Relaxed surfaces of ZrFe3 (P-4m2)

Miller indices refer to the conventional cell with roughly a = 4.9 Å, c = 7.0 Å. A slab's termination, or an adsorbate's site, needn't be the most stable one. Unless it was free, the lattice is the bulk crystal's, which may come from another functional.

A (111) slab (36 Fe and 12 Zr atoms, net moment 79.3 μB), relaxed in r2SCAN with the first 18 atoms held:
48
Lattice="6.989 0 0 3.4945 7.8264 0 0 0 27.1187" pbc="T T F"
Zr 8.736 4.016 11.457
Fe 4.36 2.761 11.816
Fe 9.602 6.648 11.803
Zr 6.989 1.573 12.19
Fe 4.36 0.384 12.565
Fe 6.107 4.324 12.577
Zr 5.242 6.956 12.924
Fe 2.629 1.988 13.365
Fe 7.871 5.875 13.352
Fe 3.495 4.706 13.754
Fe 9.618 7.424 14.142
Fe 7.871 3.536 14.156
Zr 5.242 2.455 14.583
Fe 0.866 1.201 14.943
Fe 6.107 5.088 14.93
Zr 3.495 0.012 15.317
Fe 2.613 2.764 15.704
Fe 4.36 6.65 15.692
Fe 6.15 2.657 7.983
Fe 7.913 6.671 7.974
Fe 3.641 7.819 7.975
Zr 5.364 5.56 8.379
Fe 2.624 0.336 8.702
Fe 7.837 4.371 8.764
Zr 3.433 3.14 8.989
Fe 0.894 1.96 9.444
Fe 2.639 5.862 9.395
Zr 5.205 0.692 9.835
Fe 6.107 3.537 10.229
Fe 4.402 7.422 10.269
Fe 6.989 6.249 10.68
Fe 2.639 1.175 11.018
Fe 4.37 5.079 11.014
Zr 8.754 5.409 16.026
Fe 6.135 0.411 16.512
Fe 4.369 4.325 16.494
Fe 7.003 3.166 16.825
Fe 4.393 1.979 17.278
Fe 6.102 5.865 17.261
Zr 1.766 0.893 17.713
Fe 2.604 3.568 18.042
Fe 7.869 7.441 18.041
Zr 3.435 6.28 18.514
Fe 7.818 5.033 18.699
Fe 6.165 1.221 18.782
Zr 5.29 3.816 19.108
Fe 7.81 2.791 19.483
Fe 6.114 6.58 19.529

A (100) slab (54 Fe and 18 Zr atoms, net moment 117.2 μB), relaxed in r2SCAN with the first 28 atoms held:
72
Lattice="4.942 0 0 0 14.0059 0 0 0 29.8267" pbc="T T F"
Fe 2.471 0.867 12.443
Fe 0 4.398 12.442
Fe 2.471 7.87 12.443
Fe 0 11.401 12.442
Fe 0 0 13.666
Fe 1.224 2.605 13.666
Fe 3.718 2.605 13.666
Zr 2.471 5.36 13.666
Fe 0 7.003 13.666
Fe 1.224 9.608 13.666
Fe 3.718 9.608 13.666
Zr 2.471 12.363 13.666
Fe 2.471 0.867 14.89
Fe 0 4.398 14.891
Fe 2.471 7.87 14.89
Fe 0 11.401 14.891
Zr 0 1.643 16.137
Zr 2.471 3.501 16.137
Fe 1.224 6.136 16.137
Fe 3.718 6.136 16.137
Zr 0 8.646 16.137
Zr 2.471 10.504 16.137
Fe 1.224 13.139 16.137
Fe 3.718 13.139 16.137
Fe 2.471 0.867 17.385
Fe 0 4.398 17.384
Fe 2.471 7.87 17.385
Fe 0 11.401 17.384
Fe 2.471 0.824 7.618
Fe 0 4.645 7.615
Fe 1.211 2.638 8.704
Fe 3.731 2.638 8.704
Zr 2.471 5.382 8.714
Zr 2.471 12.335 8.696
Fe 1.224 9.524 8.762
Fe 3.718 9.524 8.762
Fe 0 0.096 8.929
Fe 0 6.916 9.007
Fe 2.471 0.89 9.933
Fe 0 4.403 9.942
Fe 2.471 7.846 9.929
Fe 0 11.408 9.861
Zr 2.471 3.516 11.192
Fe 1.229 6.132 11.216
Fe 3.713 6.132 11.216
Zr 0 8.657 11.227
Zr 2.471 10.5 11.16
Fe 1.229 13.129 11.165
Fe 3.713 13.129 11.165
Zr 0 1.669 11.251
Fe 0 0.004 18.563
Fe 1.23 2.607 18.632
Fe 3.712 2.607 18.632
Zr 2.471 5.336 18.586
Fe 0 6.982 18.576
Fe 1.23 9.616 18.613
Fe 3.712 9.616 18.613
Zr 2.471 12.375 18.591
Fe 2.471 7.871 19.826
Fe 0 11.389 19.834
Fe 2.471 0.893 19.896
Fe 0 4.368 19.896
Zr 0 1.614 20.976
Fe 1.234 6.117 21.001
Fe 3.708 6.117 21.001
Zr 0 8.639 20.987
Fe 1.213 13.139 20.996
Fe 3.729 13.139 20.996
Zr 2.471 3.562 21.096
Zr 2.471 10.566 21.12
Fe 2.471 7.857 22.206
Fe 0 11.382 22.225
